Relaxed point defects in CAlKSi3S6 (R3m)

Each is one defect in a periodic cell, named by the atoms that it adds and removes. Nearby atoms may have rearranged, and its site needn't be the most stable one. Unless it was free, the lattice is the bulk crystal's, which may come from another functional.

B in place of one C atom (Al4BC3K4S24Si12, charge +1), relaxed in r2SCAN+rVV10:
48
Lattice="-6.7546 -3.8998 5.6612 0 7.7996 5.6612 -6.7546 3.8998 -5.6612" pbc="T T T"
Al -6.643 3.831 -3.607
K -3.332 1.953 -2.575
Si -8.455 4.893 -0.82
Si -6.714 1.82 -0.718
Si -4.939 4.903 -0.733
S -3.422 0.03 0.04
S -11.692 2.872 -0.017
S -8.464 2.891 0.024
S -6.723 5.926 -0.018
S -8.34 8.69 -0.034
S -4.996 2.881 0.075
S -1.718 2.956 0.066
S -9.885 -0.022 0.447
S -4.887 8.588 0.52
Al -9.94 5.731 1.878
Al -6.8 0.104 2.042
Al -3.5 5.829 2.039
S -1.722 1.013 2.728
K -3.452 -1.832 2.832
S -11.641 1.017 2.831
S -4.946 1.053 2.829
S -3.398 3.749 2.839
K -6.656 3.842 2.79
K -0.151 3.931 2.815
S -6.714 9.569 2.85
S -8.462 1.319 2.94
S -10.544 3.928 2.918
S -8.658 7.15 2.89
S -5.374 6.669 2.951
S -12.374 7.111 3.74
Si -6.741 -1.918 4.883
Si -4.944 1.006 4.921
Si -3.349 3.774 4.929
Si -1.718 6.802 4.869
Si -8.466 1.085 5.017
Si -10.098 3.772 5.006
Si -8.318 6.85 4.989
Si -5.175 6.792 5.026
C -3.315 1.907 5.526
S -8.221 4.741 5.461
C -10.118 1.934 5.615
Si -11.622 6.704 5.586
C -6.74 7.782 5.621
S -6.636 1.983 5.857
S -5.022 4.767 5.885
S -8.516 3.061 8.417
S -6.9 5.837 8.436
B -6.699 3.857 10.978

B in place of one C atom (Al4BC3K4S24Si12, atomic moments summing to 0.4 μB), loosely relaxed in r2SCAN+rVV10:
48
Lattice="-6.7546 -3.8998 5.6612 0 7.7996 5.6612 -6.7546 3.8998 -5.6612" pbc="T T T"
Al -6.614 3.806 -3.711
K -3.337 1.99 -2.582
Si -8.451 4.896 -0.818
Si -6.717 1.823 -0.724
Si -4.942 4.921 -0.748
S -8.351 8.737 -0.055
S -3.453 0.062 0.01
S -11.721 2.857 -0.04
S -6.725 5.944 -0.015
S -8.459 2.905 0.052
S -5.007 2.901 0.077
S -1.733 2.977 0.08
S -9.796 -0.009 0.408
S -4.815 8.534 0.555
Al -9.945 5.722 1.868
Al -6.805 0.088 2.019
Al -3.503 5.832 2.016
S -1.696 0.987 2.749
S -11.645 1.01 2.833
S -4.945 1.035 2.816
S -3.401 3.748 2.84
K -6.648 3.821 2.767
K -0.152 3.939 2.828
S -8.633 7.125 2.848
K -3.438 -1.856 2.853
S -8.452 1.31 2.944
S -10.554 3.926 2.91
S -6.729 9.565 2.861
S -5.383 6.632 2.956
S -12.38 7.066 3.932
Si -1.75 6.862 4.832
Si -6.797 -1.929 4.866
Si -4.939 0.995 4.911
Si -3.343 3.778 4.931
Si -8.467 1.088 5.018
Si -10.088 3.768 4.999
Si -5.174 6.794 5.023
Si -8.292 6.851 4.956
S -8.191 4.732 5.404
C -3.317 1.906 5.524
C -10.11 1.927 5.598
C -6.723 7.78 5.607
S -6.624 1.981 5.848
Si -11.635 6.734 5.833
S -5.007 4.772 5.898
S -8.518 3.056 8.374
S -6.907 5.828 8.414
B -6.83 3.917 11.015

B in place of one C atom (Al8BC7K8S48Si24, charge -1), relaxed in r2SCAN+rVV10:
96
Lattice="-6.7546 -11.6993 0 -13.5092 0 0 -6.7546 -3.8998 -11.3225" pbc="T T T"
S -23.6 -15.559 -11.223
S -16.935 -15.561 -11.224
S -25.271 -12.654 -11.235
S -21.997 -12.694 -11.221
S -18.526 -12.701 -11.227
S -15.253 -12.65 -11.231
S -20.268 -9.695 -11.215
S -13.513 -9.672 -11.224
S -21.94 -6.884 -11.234
S -18.588 -6.876 -11.231
S -15.133 -6.86 -11.234
S -11.887 -6.856 -11.23
Al -16.885 -9.748 -9.269
Al -10.134 -9.748 -9.268
Al -13.509 -3.9 -9.269
Al -6.754 -3.901 -9.222
K -13.505 -11.725 -8.463
S -13.502 -5.969 -8.453
K -16.9 -5.842 -8.463
K -10.108 -5.841 -8.462
S -25.216 -14.568 -8.406
S -22.051 -14.563 -8.44
S -18.472 -14.57 -8.442
S -15.307 -14.561 -8.405
S -23.632 -11.816 -8.447
S -16.881 -11.816 -8.448
K -20.258 -11.702 -8.44
S -21.849 -8.724 -8.442
S -18.677 -8.719 -8.441
S -15.091 -8.72 -8.447
S -11.925 -8.714 -8.446
S -20.255 -5.979 -8.411
Si -13.51 -5.936 -6.353
Si -16.887 -11.79 -6.345
Si -10.132 -11.79 -6.345
Si -18.662 -8.72 -6.34
Si -15.121 -8.725 -6.349
Si -11.904 -8.722 -6.347
Si -8.363 -8.724 -6.341
Si -6.755 -5.941 -6.331
Si -15.284 -2.87 -6.339
Si -11.739 -2.873 -6.34
Si -8.531 -2.87 -6.325
Si -4.984 -2.873 -6.326
C -23.644 -13.642 -5.687
C -16.893 -13.642 -5.686
C -20.269 -7.795 -5.688
C -13.514 -7.793 -5.696
S -21.904 -10.749 -5.558
S -18.621 -10.743 -5.554
S -15.146 -10.748 -5.563
S -11.87 -10.742 -5.557
S -16.888 -7.741 -5.551
S -10.139 -7.741 -5.551
S -15.245 -4.897 -5.556
S -11.772 -4.903 -5.562
S -20.267 -13.593 -5.546
S -13.513 -13.593 -5.527
S -18.527 -4.9 -5.539
S -8.491 -4.894 -5.535
Al -13.51 -7.798 -3.599
Al -6.755 -7.789 -3.602
Al -10.125 -1.952 -3.6
Al -3.385 -1.953 -3.601
S -21.871 -12.638 -2.806
S -18.654 -12.627 -2.804
S -15.078 -12.629 -2.791
S -11.939 -12.623 -2.791
S -13.502 -9.868 -2.794
S -20.256 -9.838 -2.814
K -16.906 -9.767 -2.761
K -10.101 -9.768 -2.759
S -18.472 -6.753 -2.792
S -15.302 -6.765 -2.786
S -11.716 -6.771 -2.788
S -8.546 -6.746 -2.791
S -16.896 -4.027 -2.797
S -10.111 -4.026 -2.797
K -13.504 -3.875 -2.76
K -6.751 -3.902 -2.772
Si -13.509 -9.843 -0.692
Si -6.753 -9.811 -0.694
Si -15.287 -6.77 -0.686
Si -11.738 -6.774 -0.687
Si -8.531 -6.76 -0.688
Si -4.985 -6.763 -0.69
Si -10.123 -3.996 -0.694
Si -3.389 -3.998 -0.694
Si -11.884 -0.934 -0.685
Si -8.353 -0.93 -0.69
Si -5.164 -0.928 -0.69
Si -1.633 -0.942 -0.688
C -13.514 -11.696 -0.037
B -6.762 -11.692 -0.01
C -16.893 -5.844 -0.037
C -10.135 -5.843 -0.037
